Relaxed surfaces of Ni3GaB (Pm-3m)

Miller indices refer to the conventional cell with roughly a = 3.8 Å. A slab's termination, or an adsorbate's site, needn't be the most stable one. Unless it was free, the lattice is the bulk crystal's, which may come from another functional.

A (100) slab (4 B, 4 Ga and 12 Ni atoms), relaxed in r2SCAN with the first 10 atoms held:
20
Lattice="3.7798 0 0 0 3.7798 0 0 0 27.2094" pbc="T T F"
Ga 0 0 10.77
Ni 1.89 1.89 10.77
Ni 1.89 0 12.66
Ni 0 1.89 12.66
B 1.89 1.89 12.66
Ga 0 0 14.55
Ni 1.89 1.89 14.55
Ni 1.89 0 16.44
Ni 0 1.89 16.44
B 1.89 1.89 16.44
Ni 1.89 1.89 6.97
Ga 0 0 7.164
B 1.89 1.89 8.784
Ni 1.89 0 9.023
Ni 0 1.89 9.023
Ga 0 0 18.312
Ni 1.89 1.89 18.307
Ni 1.89 0 19.956
Ni 0 1.89 19.956
B 1.89 1.89 20.426

A (100) slab (8 B, 8 Ga and 24 Ni atoms), relaxed in r2SCAN with the first 14 atoms held:
40
Lattice="3.7798 0 0 0 7.5597 0 0 0 29.0994" pbc="T T F"
Ga 0 0 12.66
Ni 1.89 1.89 12.66
Ga 0 3.78 12.66
Ni 1.89 5.67 12.66
Ni 1.89 0 14.55
Ni 0 1.89 14.55
B 1.89 1.89 14.55
Ni 1.89 3.78 14.55
Ni 0 5.67 14.55
B 1.89 5.67 14.55
Ga 0 0 16.44
Ni 1.89 1.89 16.44
Ga 0 3.78 16.44
Ni 1.89 5.67 16.44
B 1.89 6.343 7.343
Ni 0 6.254 7.808
Ga 0 1.086 7.977
Ni 1.89 2.408 8.648
Ni 1.89 4.993 8.674
Ni 1.89 7.506 8.863
Ga 0 3.744 9.083
B 1.89 1.739 10.417
B 1.89 5.83 10.39
Ni 1.89 3.767 10.901
Ni 0 5.674 10.902
Ni 0 1.894 11.008
Ni 1.89 0 11.22
Ni 1.89 3.78 17.879
Ni 0 5.674 18.091
Ni 0 1.894 18.197
Ni 1.89 7.547 18.198
B 1.89 2.051 18.709
B 1.89 5.519 18.682
Ga 0 7.524 20.017
Ni 1.89 3.726 20.236
Ni 1.89 1.214 20.425
Ni 1.89 6.188 20.451
Ga 0 4.866 21.122
Ni 0 2.474 21.291
B 1.89 2.563 21.756

A (210) slab (14 B, 14 Ga and 42 Ni atoms), relaxed in r2SCAN with the first 26 atoms held:
70
Lattice="7.5597 0 0 0 8.452 0 0 0 25.8128" pbc="T T F"
Ni 0 0.845 11.216
B 1.89 0.845 11.216
Ni 3.78 0.845 11.216
B 5.67 0.845 11.216
Ni 1.89 5.071 11.216
Ni 5.67 5.071 11.216
Ga 0 3.381 12.061
Ga 3.78 3.381 12.061
Ni 1.89 7.607 12.061
Ni 5.67 7.607 12.061
Ni 1.89 1.69 12.906
Ni 5.67 1.69 12.906
Ni 0 5.916 12.906
B 1.89 5.916 12.906
Ni 3.78 5.916 12.906
B 5.67 5.916 12.906
Ga 0 0 13.752
Ga 3.78 0 13.752
Ni 1.89 4.226 13.752
Ni 5.67 4.226 13.752
Ni 0 2.536 14.597
B 1.89 2.536 14.597
Ni 3.78 2.536 14.597
B 5.67 2.536 14.597
Ni 1.89 6.762 14.597
Ni 5.67 6.762 14.597
Ni 1.985 1.021 7.473
Ga 7.238 5.197 7.547
B 1.895 7.605 7.66
Ni 1.198 3.334 7.765
B 5.584 7.67 7.771
Ni 6.049 3.013 8.039
Ni 7.493 7.529 8.071
Ni 3.744 7.815 8.242
Ga 3.798 1.96 8.659
Ga 0.147 1.547 8.826
Ni 1.834 5.994 8.757
Ni 5.543 6.266 9.071
Ni 5.684 0.464 9.296
B 1.944 4.137 9.256
B 5.693 4.332 9.287
Ni 1.76 8.296 9.633
Ni 3.793 4.401 9.674
Ni 0.033 4.269 9.836
Ni 1.999 2.631 10.497
Ni 5.582 2.671 10.501
Ga 0.002 6.755 10.478
Ga 3.667 6.788 10.483
Ni 1.802 0.709 15.312
Ni 5.779 0.749 15.316
Ga 7.447 5.045 15.33
Ga 3.782 5.078 15.335
Ni 3.813 7.564 15.977
Ni 0.013 7.431 16.139
Ni 5.54 3.536 16.18
Ni 1.904 2.917 16.517
B 1.913 7.5 16.526
B 5.724 7.696 16.557
Ni 1.763 5.567 16.742
Ga 3.926 1.833 16.987
Ni 5.614 5.839 17.056
Ga 0.018 1.421 17.154
Ni 7.524 4.018 17.57
Ni 3.714 4.304 17.742
Ni 2.269 0.367 17.774
Ni 4.978 0.047 18.047
B 1.805 4.163 18.042
B 5.675 4.228 18.153
Ni 5.765 2.36 18.34
Ga 3.458 6.636 18.266

A (310) slab (18 B, 18 Ga and 54 Ni atoms), relaxed in r2SCAN with the first 34 atoms held:
90
Lattice="7.5597 0 0 0 11.9529 0 0 0 24.7376" pbc="T T F"
Ni 1.89 5.379 10.576
Ni 5.67 5.379 10.576
Ni 1.89 11.355 10.576
Ni 5.67 11.355 10.576
Ni 0 3.586 11.174
B 1.89 3.586 11.174
Ni 3.78 3.586 11.174
B 5.67 3.586 11.174
Ga 0 9.562 11.174
Ga 3.78 9.562 11.174
Ni 1.89 1.793 11.771
Ni 5.67 1.793 11.771
Ni 1.89 7.769 11.771
Ni 5.67 7.769 11.771
Ni 0 0 12.369
B 1.89 0 12.369
Ni 3.78 0 12.369
B 5.67 0 12.369
Ga 0 5.976 12.369
Ga 3.78 5.976 12.369
Ni 1.89 4.184 12.966
Ni 5.67 4.184 12.966
Ni 1.89 10.16 12.966
Ni 5.67 10.16 12.966
Ga 0 2.391 13.564
Ga 3.78 2.391 13.564
Ni 0 8.367 13.564
B 1.89 8.367 13.564
Ni 3.78 8.367 13.564
B 5.67 8.367 13.564
Ni 1.89 0.598 14.162
Ni 5.67 0.598 14.162
Ni 1.89 6.574 14.162
Ni 5.67 6.574 14.162
Ni 1.89 9.346 7.315
B 5.67 2.351 7.414
B 1.89 2.393 7.537
Ni 5.67 4.237 7.543
Ga 3.893 8.277 7.873
Ga 7.446 8.277 7.873
Ni 0.007 2.436 7.96
Ni 3.773 2.436 7.96
Ni 5.67 6.636 8.136
Ni 1.89 6.756 8.139
Ni 5.67 0.691 8.408
B 5.67 10.745 8.444
Ni 1.89 0.788 8.549
B 1.89 10.818 8.477
Ga 0.051 4.914 8.732
Ga 3.729 4.914 8.732
Ni 3.792 10.797 8.902
Ni 7.548 10.797 8.902
Ni 1.89 3.341 9.254
Ni 5.67 9.069 9.431
Ni 5.67 2.902 9.467
Ni 1.89 9.112 9.668
B 1.89 7.22 9.888
B 5.67 7.191 9.887
Ga 3.809 1.152 10.049
Ga 7.531 1.152 10.049
Ni 3.784 7.134 10.237
Ni 7.556 7.134 10.237
Ni 0.004 4.818 14.501
Ni 3.776 4.818 14.501
Ga 0.029 10.801 14.688
Ga 3.751 10.801 14.688
B 5.67 4.733 14.849
B 1.89 4.762 14.851
Ni 5.67 2.841 15.07
Ni 1.89 2.884 15.306
Ni 1.89 9.051 15.27
Ni 5.67 8.612 15.484
Ni 0.012 1.156 15.836
Ni 3.768 1.156 15.836
Ga 3.831 7.039 16.006
Ga 7.508 7.039 16.006
Ni 5.67 11.165 16.188
B 5.67 1.134 16.26
B 1.89 1.208 16.293
Ni 1.89 11.262 16.329
Ni 5.67 5.197 16.598
Ni 1.89 5.317 16.601
Ni 3.786 9.517 16.778
Ni 7.553 9.517 16.778
Ga 0.113 3.676 16.865
Ga 3.666 3.676 16.865
Ni 1.89 7.716 17.194
B 5.67 9.56 17.2
B 1.89 9.602 17.324
Ni 5.67 2.607 17.422

A (110) slab (6 B, 6 Ga and 18 Ni atoms), relaxed in r2SCAN with the first 12 atoms held:
30
Lattice="3.7798 0 0 0 5.3455 0 0 0 30.0165" pbc="T T F"
Ni 1.89 1.336 12.336
Ni 1.89 4.009 12.336
Ni 0 0 13.672
B 1.89 0 13.672
Ga 0 2.673 13.672
Ni 1.89 1.336 15.008
Ni 1.89 4.009 15.008
Ga 0 0 16.345
Ni 0 2.673 16.345
B 1.89 2.673 16.345
Ni 1.89 1.336 17.681
Ni 1.89 4.009 17.681
Ni 1.89 1.753 7.567
B 1.89 5.325 8.053
Ni 0 0.102 8.498
Ga 0 2.729 8.492
Ni 1.89 3.889 9.373
Ni 1.89 1.059 9.89
B 1.89 2.669 10.89
Ni 0 2.707 11.134
Ga 0 5.276 11.052
Ni 0 0.034 18.883
Ga 0 2.603 18.964
B 1.89 5.342 19.126
Ni 1.89 3.732 20.127
Ni 1.89 1.216 20.643
Ga 0 0.056 21.525
Ni 0 2.774 21.518
B 1.89 2.653 21.964
Ni 1.89 4.426 22.449
